Relaxed structures from a DFT study of the etch step (*N)2(*NH)Si(NH2) + HF(g) + H2O(g) → (*N)2SiF(NH2)···*NH2 + H2O(g) (HF adding across the Si-N back bond (to *NH), with H2O as the proton's relay) on β-Si3N4(0001) with 6.0 NH2 and 6.0 NH per nm²

They can include metastable forms and reference structures, such as a clean host or a free molecule. Learned potentials proposed many of the starting structures, and made any amorphous part.

A slab (FH48N69OSi45), relaxed in r2SCAN+rVV10 with the first 60 atoms held:
164
Lattice="13.1581 0 0 -6.5791 11.3953 0 0 0 25" pbc="T T F"
H 10.907 0.976 6
H 6.859 1.361 6
H 1.971 1.461 6
H 4.328 4.775 6
H 0.28 5.159 6
H 8.55 5.26 6
H -2.251 8.573 6
H 6.859 8.958 6
H 1.971 9.058 6
H 4.546 1.866 6.36
H -0.657 2.727 6.36
H 9.269 3.005 6.359
H -2.033 5.664 6.36
H 5.922 6.525 6.36
H 2.689 6.803 6.359
H 4.546 9.463 6.36
H -0.657 10.323 6.36
H -3.89 10.602 6.359
N 8.772 0 7.197
Si 10.487 0.212 7.197
Si 7.731 1.379 7.197
Si 1.52 2.207 7.197
N -0.203 2.392 7.197
N 4.609 2.426 7.197
N 8.752 2.779 7.197
N 2.193 3.798 7.197
Si 3.908 4.011 7.197
Si 1.152 5.177 7.197
Si 8.099 6.006 7.197
N -1.97 6.225 7.197
N 6.376 6.191 7.197
N 2.173 6.577 7.197
N -4.386 7.597 7.197
Si -2.672 7.809 7.197
Si 7.731 8.975 7.197
Si 1.52 9.804 7.197
N -0.203 9.989 7.197
N 4.609 10.023 7.197
N -4.406 10.375 7.197
N 4.386 0 8.649
N 10.985 1.02 8.649
N 1.97 1.372 8.649
N 6.783 1.406 8.649
Si 5.059 1.591 8.649
Si -1.152 2.42 8.649
Si 9.251 3.586 8.649
N -2.193 3.799 8.649
N 4.406 4.818 8.649
N 0.203 5.205 8.649
N 8.549 5.171 8.649
Si -1.52 5.389 8.649
Si 5.427 6.218 8.649
Si 2.672 7.384 8.649
N 4.386 7.597 8.649
N -2.173 8.617 8.649
N 1.97 8.969 8.649
N 6.782 9.003 8.649
Si 5.059 9.188 8.649
Si -1.152 10.017 8.649
Si -3.908 11.183 8.649
N 8.772 -0.001 10.124
Si 10.491 0.199 10.102
Si 7.74 1.388 10.1
Si 1.509 2.211 10.093
N -0.218 2.389 10.097
N 4.614 2.414 10.096
N 8.758 2.794 10.095
N 2.191 3.799 10.122
Si 3.911 4.004 10.104
Si 1.158 5.191 10.104
Si 8.083 6.007 10.102
N -1.961 6.21 10.096
N 6.358 6.191 10.096
N 2.18 6.593 10.096
N -4.386 7.597 10.129
Si -2.665 7.795 10.101
Si 7.738 8.987 10.103
Si 1.508 9.805 10.101
N -0.218 9.987 10.093
N 4.619 10.011 10.096
N -4.396 10.388 10.095
N 1.968 1.379 11.544
Si 5.078 1.585 11.549
N 10.975 1.005 11.557
N 6.797 1.408 11.554
Si -1.172 2.403 11.55
Si 9.244 3.607 11.554
N 4.398 4.808 11.557
N 0.219 5.214 11.56
N 8.533 5.18 11.556
Si -1.498 5.383 11.559
Si 5.412 6.206 11.559
Si 2.668 7.404 11.557
N -2.17 8.599 11.555
N 1.955 8.979 11.556
N 6.798 9.025 11.56
Si 5.077 9.188 11.56
Si -1.159 10 11.553
Si -3.905 11.196 11.554
N -2.188 11.391 11.649
N 10.964 3.797 11.652
N 4.388 7.601 11.652
N -0.153 2.377 12.922
N 4.575 2.468 12.92
N 8.743 2.735 12.937
N -2.019 6.247 12.939
N 6.421 6.212 12.939
N 2.162 6.538 12.937
N -0.154 10.013 12.935
N 4.572 10.06 12.942
Si 10.478 0.233 13.031
Si 7.727 1.365 13.014
Si 1.541 2.238 12.978
Si 3.905 4.039 13.038
Si 1.148 5.171 13.036
Si 8.115 6.011 13.02
Si -2.68 7.819 13.017
Si 7.722 8.963 13.026
Si 1.542 9.803 13.025
N -4.395 10.331 12.952
N 8.769 0.001 13.181
N 2.196 3.802 13.15
N -4.386 7.602 13.18
H 9.496 2.698 13.622
H -2.445 5.618 13.62
H 2.896 6.522 13.644
H 6.067 6.866 13.636
H 4.172 9.427 13.634
H -3.611 10.225 13.599
H -0.526 10.646 13.638
H -0.59 2.811 13.725
H 4.632 1.904 13.756
H 1.724 0.391 14.398
N 6.74 1.343 14.449
N 8.688 5.187 14.427
N -2.234 8.723 14.425
N 6.728 8.896 14.433
N 2.096 8.982 14.435
N 10.879 1.129 14.45
N 1.864 1.396 14.502
N 4.321 4.878 14.463
N 0.283 5.25 14.524
H -0.478 5.917 14.544
H 8.377 4.239 14.577
H 1.776 8.042 14.615
H -1.246 8.889 14.561
H 6.065 9.639 14.591
H 6.339 2.229 14.726
H 5.276 5.129 14.659
H 11.825 1.283 14.765
H 2.788 1.549 14.889
H 0.003 4.388 14.98
H 7.217 0.935 15.243
H 10.285 0.934 15.244
H 3.759 4.704 15.294
H 8.644 5.726 15.281
H -2.655 8.376 15.277
H 7.208 8.64 15.284
H 2.121 9.532 15.281
H 0.944 1.976 15.375
F 0.217 2.487 15.958
H 1.655 5.064 15.991
O 2.218 4.579 16.622
H 1.694 3.78 16.767

A slab (FH48N69OSi45), relaxed in r2SCAN+rVV10 with the first 60 atoms held:
164
Lattice="13.1581 0 0 -6.5791 11.3953 0 0 0 25" pbc="T T F"
H 10.907 0.976 6
H 6.859 1.361 6
H 1.971 1.461 6
H 4.328 4.775 6
H 0.28 5.159 6
H 8.55 5.26 6
H -2.251 8.573 6
H 6.859 8.958 6
H 1.971 9.058 6
H 4.546 1.866 6.36
H -0.657 2.727 6.36
H 9.269 3.005 6.359
H -2.033 5.664 6.36
H 5.922 6.525 6.36
H 2.689 6.803 6.359
H 4.546 9.463 6.36
H -0.657 10.323 6.36
H -3.89 10.602 6.359
N 8.772 0 7.197
Si 10.487 0.212 7.197
Si 7.731 1.379 7.197
Si 1.52 2.207 7.197
N -0.203 2.392 7.197
N 4.609 2.426 7.197
N 8.752 2.779 7.197
N 2.193 3.798 7.197
Si 3.908 4.011 7.197
Si 1.152 5.177 7.197
Si 8.099 6.006 7.197
N -1.97 6.225 7.197
N 6.376 6.191 7.197
N 2.173 6.577 7.197
N -4.386 7.597 7.197
Si -2.672 7.809 7.197
Si 7.731 8.975 7.197
Si 1.52 9.804 7.197
N -0.203 9.989 7.197
N 4.609 10.023 7.197
N -4.406 10.375 7.197
N 4.386 0 8.649
N 10.985 1.02 8.649
N 1.97 1.372 8.649
N 6.783 1.406 8.649
Si 5.059 1.591 8.649
Si -1.152 2.42 8.649
Si 9.251 3.586 8.649
N -2.193 3.799 8.649
N 4.406 4.818 8.649
N 0.203 5.205 8.649
N 8.549 5.171 8.649
Si -1.52 5.389 8.649
Si 5.427 6.218 8.649
Si 2.672 7.384 8.649
N 4.386 7.597 8.649
N -2.173 8.617 8.649
N 1.97 8.969 8.649
N 6.782 9.003 8.649
Si 5.059 9.188 8.649
Si -1.152 10.017 8.649
Si -3.908 11.183 8.649
Si 10.494 0.201 10.104
Si 7.741 1.388 10.1
Si 1.504 2.209 10.097
N -0.219 2.389 10.096
N 4.614 2.415 10.096
N 8.758 2.793 10.094
N 2.191 3.798 10.139
Si 3.912 4.003 10.105
Si 1.158 5.192 10.105
Si 8.083 6.006 10.102
N -1.959 6.211 10.095
N 6.358 6.189 10.095
N 2.182 6.591 10.094
N -4.387 7.597 10.13
Si -2.665 7.795 10.1
Si 7.737 8.987 10.102
Si 1.509 9.804 10.102
N -0.217 9.987 10.093
N 4.619 10.011 10.094
N -4.397 10.389 10.093
N 2.194 11.394 10.126
Si 5.081 1.585 11.548
Si -3.902 11.196 11.549
N 10.984 1.003 11.559
N 1.96 1.377 11.551
N 6.798 1.41 11.553
Si -1.168 2.405 11.558
Si 9.245 3.604 11.555
N 10.964 3.797 11.646
N 4.4 4.806 11.561
N 0.219 5.216 11.561
N 8.53 5.176 11.555
Si -1.502 5.382 11.556
Si 5.413 6.209 11.557
Si 2.67 7.4 11.557
N 4.388 7.602 11.648
N -2.169 8.599 11.553
N 1.952 8.972 11.556
N 6.797 9.026 11.557
Si 5.075 9.19 11.559
Si -1.157 10 11.553
N -2.186 11.393 11.647
N -0.156 2.409 12.933
N 4.571 2.465 12.92
N 8.746 2.732 12.938
N -2.027 6.248 12.93
N 6.424 6.227 12.934
N 2.183 6.517 12.933
N -0.154 10.011 12.936
N 4.569 10.059 12.94
N -4.379 10.313 12.939
Si 10.48 0.236 13.036
Si 7.729 1.363 13.014
Si 1.53 2.224 12.996
Si 3.911 4.038 13.041
Si 1.132 5.174 13.039
Si 8.117 6.009 13.02
Si -2.683 7.819 13.014
Si 7.722 8.959 13.021
Si 1.543 9.802 13.023
N 2.197 3.799 13.229
N -4.386 7.6 13.179
N 2.19 11.394 13.177
H 9.507 2.678 13.616
H -2.439 5.615 13.616
H 2.922 6.499 13.633
H 6.082 6.9 13.619
H 4.173 9.426 13.634
H -3.584 10.189 13.571
H -0.519 10.654 13.634
H 4.579 1.883 13.746
H -0.518 3.023 13.663
H 1.803 0.305 14.25
N 10.869 1.138 14.446
N 6.736 1.334 14.444
N 4.382 4.902 14.443
N 0.123 5.131 14.424
N 8.682 5.184 14.425
N -2.243 8.729 14.419
N 6.729 8.908 14.429
N 2.1 8.974 14.427
N 1.866 1.305 14.463
H 5.351 5.159 14.544
H -0.57 5.859 14.51
H 8.398 4.227 14.568
H 1.785 8.031 14.597
H -1.258 8.896 14.569
H 6.075 9.664 14.574
H 11.813 1.345 14.739
H 6.313 2.214 14.712
H 2.76 1.476 14.908
H 7.22 0.945 15.243
H 10.307 0.909 15.254
H 2.145 3.707 15.332
H 3.942 4.68 15.326
H 0.572 4.93 15.309
H 8.65 5.716 15.283
H -2.69 8.416 15.27
H 7.222 8.688 15.283
H 2.127 9.518 15.278
H 0.873 1.592 15.459
F 0.177 1.851 16.183
O 2.201 3.798 16.298
H 1.509 3.197 16.613

A slab (FH48N69OSi45), relaxed in r2SCAN+rVV10 with the first 60 atoms held:
164
Lattice="13.1581 0 0 -6.5791 11.3953 0 0 0 25" pbc="T T F"
H 10.907 0.976 6
H 6.859 1.361 6
H 1.971 1.461 6
H 4.328 4.775 6
H 0.28 5.159 6
H 8.55 5.26 6
H -2.251 8.573 6
H 6.859 8.958 6
H 1.971 9.058 6
H 4.546 1.866 6.36
H -0.657 2.727 6.36
H 9.269 3.005 6.359
H -2.033 5.664 6.36
H 5.922 6.525 6.36
H 2.689 6.803 6.359
H 4.546 9.463 6.36
H -0.657 10.323 6.36
H -3.89 10.602 6.359
N 8.772 0 7.197
Si 10.487 0.212 7.197
Si 7.731 1.379 7.197
Si 1.52 2.207 7.197
N -0.203 2.392 7.197
N 4.609 2.426 7.197
N 8.752 2.779 7.197
N 2.193 3.798 7.197
Si 3.908 4.011 7.197
Si 1.152 5.177 7.197
Si 8.099 6.006 7.197
N -1.97 6.225 7.197
N 6.376 6.191 7.197
N 2.173 6.577 7.197
N -4.386 7.597 7.197
Si -2.672 7.809 7.197
Si 7.731 8.975 7.197
Si 1.52 9.804 7.197
N -0.203 9.989 7.197
N 4.609 10.023 7.197
N -4.406 10.375 7.197
N 4.386 0 8.649
N 10.985 1.02 8.649
N 1.97 1.372 8.649
N 6.783 1.406 8.649
Si 5.059 1.591 8.649
Si -1.152 2.42 8.649
Si 9.251 3.586 8.649
N -2.193 3.799 8.649
N 4.406 4.818 8.649
N 0.203 5.205 8.649
N 8.549 5.171 8.649
Si -1.52 5.389 8.649
Si 5.427 6.218 8.649
Si 2.672 7.384 8.649
N 4.386 7.597 8.649
N -2.173 8.617 8.649
N 1.97 8.969 8.649
N 6.782 9.003 8.649
Si 5.059 9.188 8.649
Si -1.152 10.017 8.649
Si -3.908 11.183 8.649
Si 10.494 0.2 10.102
Si 7.741 1.385 10.098
Si 1.506 2.21 10.095
N -0.22 2.389 10.095
N 4.614 2.414 10.098
N 8.757 2.791 10.093
N 2.191 3.798 10.125
Si 3.911 4.004 10.102
Si 1.159 5.191 10.104
Si 8.083 6.009 10.099
N -1.959 6.21 10.096
N 6.358 6.19 10.096
N 2.182 6.593 10.097
N -4.385 7.596 10.123
Si -2.665 7.795 10.1
Si 7.738 8.984 10.103
Si 1.509 9.804 10.103
N -0.217 9.988 10.094
N 4.621 10.011 10.099
N -4.397 10.388 10.095
N 2.195 11.394 10.124
N 1.96 1.375 11.549
Si 5.079 1.582 11.549
Si 9.244 3.608 11.547
N 10.976 1.011 11.556
N 6.797 1.402 11.552
Si -1.17 2.407 11.552
N 4.396 4.81 11.555
N 0.221 5.212 11.559
N 8.533 5.179 11.55
Si -1.496 5.387 11.56
Si 5.412 6.21 11.56
Si 2.667 7.404 11.562
N -2.172 8.601 11.552
N 1.959 8.979 11.556
N 6.801 9.01 11.558
Si 5.082 9.192 11.565
Si -1.158 9.999 11.554
Si -3.909 11.192 11.556
N -2.195 3.801 11.655
N 4.387 7.604 11.66
N -2.19 11.391 11.654
N -0.161 2.409 12.934
N 4.587 2.473 12.922
N 8.727 2.739 12.928
N 6.42 6.205 12.942
N -2.002 6.258 12.94
N 2.153 6.534 12.94
N -0.15 10.001 12.934
N 4.607 10.085 12.943
N -4.407 10.327 12.949
Si 10.477 0.235 13.031
Si 7.727 1.357 13.011
Si 1.533 2.23 12.986
Si 3.901 4.035 13.027
Si 1.139 5.164 13.038
Si 8.118 6.008 13.013
Si -2.68 7.822 13.014
Si 7.718 8.956 13.031
Si 1.548 9.798 13.03
N 2.198 3.797 13.167
N -4.382 7.593 13.162
N 2.192 11.394 13.174
H 9.451 2.776 13.637
H -0.485 3.099 13.612
H -2.396 5.626 13.634
H 6.078 6.881 13.625
H -3.632 10.237 13.608
H 2.876 6.545 13.656
H 4.34 9.463 13.701
H -0.534 10.608 13.652
H 4.65 1.91 13.758
H 1.655 0.38 14.398
N 0.177 5.075 14.447
N 8.682 5.184 14.429
N -2.253 8.733 14.424
N 2.09 8.99 14.445
N 10.897 1.049 14.49
N 6.753 1.34 14.455
N 1.856 1.375 14.497
N 4.332 4.886 14.452
N 6.759 8.852 14.456
H 11.745 1.582 14.615
H 8.309 4.264 14.612
H 5.284 5.155 14.637
H -1.269 8.868 14.606
H -0.519 5.764 14.671
H 1.758 8.064 14.664
H 6.366 2.226 14.754
H 6.287 9.67 14.82
H 2.802 1.459 14.85
H 10.169 1.337 15.124
H 7.202 0.885 15.238
H 0.431 4.479 15.222
H 7.265 8.432 15.225
H 3.787 4.727 15.285
H 8.675 5.749 15.267
H -2.739 8.447 15.263
H 2.239 9.551 15.269
H 0.951 1.927 15.452
H 5.203 11.318 15.815
F 0.245 2.332 16.105
O 5.847 10.986 16.467
H 12.89 0.404 16.706

A slab (FH48N69OSi45), relaxed in r2SCAN+rVV10 with the first 60 atoms held:
164
Lattice="13.1581 0 0 -6.5791 11.3953 0 0 0 25" pbc="T T F"
H 10.907 0.976 6
H 6.859 1.361 6
H 1.971 1.461 6
H 4.328 4.775 6
H 0.28 5.159 6
H 8.55 5.26 6
H -2.251 8.573 6
H 6.859 8.958 6
H 1.971 9.058 6
H 4.546 1.866 6.36
H -0.657 2.727 6.36
H 9.269 3.005 6.359
H -2.033 5.664 6.36
H 5.922 6.525 6.36
H 2.689 6.803 6.359
H 4.546 9.463 6.36
H -0.657 10.323 6.36
H -3.89 10.602 6.359
N 8.772 0 7.197
Si 10.487 0.212 7.197
Si 7.731 1.379 7.197
Si 1.52 2.207 7.197
N -0.203 2.392 7.197
N 4.609 2.426 7.197
N 8.752 2.779 7.197
N 2.193 3.798 7.197
Si 3.908 4.011 7.197
Si 1.152 5.177 7.197
Si 8.099 6.006 7.197
N -1.97 6.225 7.197
N 6.376 6.191 7.197
N 2.173 6.577 7.197
N -4.386 7.597 7.197
Si -2.672 7.809 7.197
Si 7.731 8.975 7.197
Si 1.52 9.804 7.197
N -0.203 9.989 7.197
N 4.609 10.023 7.197
N -4.406 10.375 7.197
N 4.386 0 8.649
N 10.985 1.02 8.649
N 1.97 1.372 8.649
N 6.783 1.406 8.649
Si 5.059 1.591 8.649
Si -1.152 2.42 8.649
Si 9.251 3.586 8.649
N -2.193 3.799 8.649
N 4.406 4.818 8.649
N 0.203 5.205 8.649
N 8.549 5.171 8.649
Si -1.52 5.389 8.649
Si 5.427 6.218 8.649
Si 2.672 7.384 8.649
N 4.386 7.597 8.649
N -2.173 8.617 8.649
N 1.97 8.969 8.649
N 6.782 9.003 8.649
Si 5.059 9.188 8.649
Si -1.152 10.017 8.649
Si -3.908 11.183 8.649
N 8.771 0 10.133
Si 10.491 0.2 10.099
Si 7.736 1.391 10.104
Si 1.509 2.207 10.103
N -0.218 2.391 10.094
N 4.619 2.413 10.096
N 8.761 2.792 10.096
N 2.193 3.798 10.128
Si 3.914 3.998 10.103
Si 1.16 5.187 10.099
Si 8.085 6.007 10.102
N -1.963 6.211 10.094
N 6.36 6.188 10.095
N 2.179 6.591 10.095
N -4.386 7.597 10.13
Si -2.666 7.798 10.102
Si 7.739 8.987 10.101
Si 1.505 9.804 10.102
N -0.218 9.988 10.094
N 4.618 10.01 10.094
N -4.398 10.388 10.093
N 4.387 0 11.648
N 10.986 1.006 11.555
N 1.955 1.375 11.556
N 6.795 1.42 11.559
Si 5.073 1.588 11.56
Si -1.162 2.41 11.552
Si 9.245 3.605 11.556
N 4.407 4.8 11.558
N 0.213 5.216 11.552
N 8.533 5.177 11.555
Si -1.506 5.389 11.555
Si 5.416 6.201 11.558
Si 2.669 7.4 11.555
N 4.387 7.594 11.647
N -2.167 8.601 11.555
N 1.954 8.974 11.557
N 6.796 9.015 11.555
Si 5.077 9.179 11.553
Si -1.162 10.006 11.556
Si -3.911 11.197 11.555
N -2.193 3.8 11.658
N -0.154 2.405 12.929
N 4.556 2.452 12.941
N 8.749 2.723 12.934
N 6.422 6.209 12.939
N -2.01 6.258 12.936
N 2.174 6.525 12.938
N -0.155 10.018 12.937
N 4.559 10.045 12.932
N -4.403 10.317 12.934
Si 10.472 0.219 13.004
Si 7.718 1.363 13.025
Si 1.545 2.199 13.028
Si 3.89 4.025 13.024
Si 1.146 5.162 13.007
Si 8.117 6.006 13.023
Si -2.681 7.828 13.02
Si 7.724 8.956 13.02
Si 1.538 9.805 13.022
N 8.773 0.004 13.189
N 2.182 3.799 13.172
N -4.384 7.595 13.18
H 4.139 1.825 13.631
H -0.508 3.032 13.643
H -2.418 5.63 13.627
H 2.935 6.465 13.615
H 6.078 6.876 13.629
H 4.139 9.412 13.614
H -3.65 10.278 13.62
H -0.498 10.692 13.622
H 9.457 2.758 13.659
N 6.724 1.293 14.432
N 2.089 1.382 14.441
N 4.315 4.928 14.433
N 0.151 5.167 14.445
N 8.686 5.178 14.425
N -2.242 8.726 14.427
N 6.722 8.881 14.424
N 2.106 8.978 14.428
H 1.809 0.416 14.532
H 12.008 1.041 14.54
N 10.994 1.052 14.461
H 6.042 2.024 14.572
H 8.336 4.252 14.62
H 5.293 5.126 14.588
H -0.36 6.035 14.571
H 1.82 8.019 14.556
H -1.267 8.943 14.57
H 6.05 9.621 14.563
H -1.245 4.119 15.183
H 10.605 0.577 15.271
H 7.203 1.058 15.29
H 1.88 1.892 15.293
H 11.169 2.737 15.283
H 3.866 4.603 15.28
H 0.71 4.964 15.269
H 8.74 5.732 15.267
H -2.69 8.435 15.284
H 7.209 8.659 15.281
H 2.032 9.504 15.288
O -1.641 3.483 15.822
H -0.318 3.09 16.418
F 0.611 2.937 16.7

A slab (FH46N69Si45), relaxed in r2SCAN+rVV10 with the first 60 atoms held:
161
Lattice="13.1581 0 0 -6.5791 11.3953 0 0 0 25" pbc="T T F"
H 10.907 0.976 6
H 6.859 1.361 6
H 1.971 1.461 6
H 4.328 4.775 6
H 0.28 5.159 6
H 8.55 5.26 6
H -2.251 8.573 6
H 6.859 8.958 6
H 1.971 9.058 6
H 4.546 1.866 6.36
H -0.657 2.727 6.36
H 9.269 3.005 6.359
H -2.033 5.664 6.36
H 5.922 6.525 6.36
H 2.689 6.803 6.359
H 4.546 9.463 6.36
H -0.657 10.323 6.36
H -3.89 10.602 6.359
N 8.772 0 7.197
Si 10.487 0.212 7.197
Si 7.731 1.379 7.197
Si 1.52 2.207 7.197
N -0.203 2.392 7.197
N 4.609 2.426 7.197
N 8.752 2.779 7.197
N 2.193 3.798 7.197
Si 3.908 4.011 7.197
Si 1.152 5.177 7.197
Si 8.099 6.006 7.197
N -1.97 6.225 7.197
N 6.376 6.191 7.197
N 2.173 6.577 7.197
N -4.386 7.597 7.197
Si -2.672 7.809 7.197
Si 7.731 8.975 7.197
Si 1.52 9.804 7.197
N -0.203 9.989 7.197
N 4.609 10.023 7.197
N -4.406 10.375 7.197
N 4.386 0 8.649
N 10.985 1.02 8.649
N 1.97 1.372 8.649
N 6.783 1.406 8.649
Si 5.059 1.591 8.649
Si -1.152 2.42 8.649
Si 9.251 3.586 8.649
N -2.193 3.799 8.649
N 4.406 4.818 8.649
N 0.203 5.205 8.649
N 8.549 5.171 8.649
Si -1.52 5.389 8.649
Si 5.427 6.218 8.649
Si 2.672 7.384 8.649
N 4.386 7.597 8.649
N -2.173 8.617 8.649
N 1.97 8.969 8.649
N 6.782 9.003 8.649
Si 5.059 9.188 8.649
Si -1.152 10.017 8.649
Si -3.908 11.183 8.649
Si 10.5 0.189 10.098
Si 7.749 1.371 10.09
N -0.221 2.403 10.086
N 4.628 2.423 10.092
N 8.761 2.783 10.089
N 2.192 3.782 10.131
Si 3.907 4.002 10.099
Si 1.162 5.17 10.097
Si 8.081 6.015 10.096
N -1.948 6.222 10.093
N 6.359 6.191 10.093
N 2.169 6.585 10.092
N -4.382 7.599 10.125
Si -2.663 7.806 10.104
Si 7.745 8.994 10.102
Si 1.501 9.795 10.104
N -0.221 9.991 10.098
N 4.627 10.007 10.096
N -4.395 10.398 10.106
N 2.207 11.381 10.123
Si 1.51 2.185 10.154
N 6.822 1.375 11.539
Si 5.109 1.608 11.547
Si -1.213 2.434 11.479
Si 9.224 3.611 11.538
N 4.369 4.834 11.538
N 8.518 5.178 11.55
Si -1.497 5.399 11.549
Si 5.407 6.205 11.549
Si 5.086 9.168 11.548
N 11.001 0.995 11.566
N 1.881 1.365 11.638
N 10.94 3.819 11.617
N 0.222 5.162 11.561
Si 2.663 7.385 11.555
N 4.379 7.595 11.645
N -2.173 8.61 11.558
N 1.943 8.959 11.558
N 6.798 8.986 11.551
Si -1.178 10.026 11.558
Si -3.926 11.218 11.587
N 4.386 0.031 11.65
N -0.229 2.493 12.93
N 4.798 2.58 12.912
N 8.751 2.719 12.918
N 6.408 6.202 12.936
N -2.013 6.257 12.931
N 2.178 6.491 12.935
N -0.166 10.011 12.94
N 4.583 10.034 12.932
N -4.431 10.3 12.932
Si 10.465 0.183 13.016
Si 7.727 1.352 13.01
Si 3.918 4.03 13.011
Si 1.193 5.1 13.008
Si 8.101 6.001 13.015
Si -2.687 7.834 13.023
Si 7.72 8.943 13.021
Si 1.525 9.791 13.018
N 2.218 3.722 13.207
N 8.77 7.578 13.184
N 2.189 11.382 13.166
Si 1.624 2.064 13.306
H -0.399 3.392 13.414
H -0.746 1.867 13.559
H -2.427 5.622 13.612
H 2.939 6.456 13.615
H 6.066 6.874 13.623
H 4.187 9.398 13.623
H -0.53 10.647 13.646
H 4.533 1.951 13.661
H 9.409 2.855 13.676
H -3.836 10.457 13.736
F 2.953 1.224 13.925
N 4.302 4.949 14.431
N 0.138 5.016 14.383
N 8.648 5.153 14.43
N -2.232 8.69 14.45
N 6.72 8.848 14.434
N 2.097 8.964 14.42
N 11.022 0.967 14.46
N 6.793 1.298 14.463
H -0.517 5.775 14.51
H 8.202 4.267 14.62
H 5.274 5.149 14.613
H 1.797 8.012 14.569
H -1.249 8.856 14.607
H 6.106 9.631 14.6
H 6.229 2.092 14.72
H 11.87 0.624 14.898
N 0.91 1.624 14.891
H 10.338 1.219 15.157
H 0.595 4.755 15.245
H 7.262 0.895 15.261
H 0.191 2.213 15.288
H 3.822 4.634 15.263
H 8.635 5.734 15.258
H -2.696 8.385 15.293
H 7.248 8.635 15.27
H 2.098 9.499 15.275
H 1.579 1.375 15.603
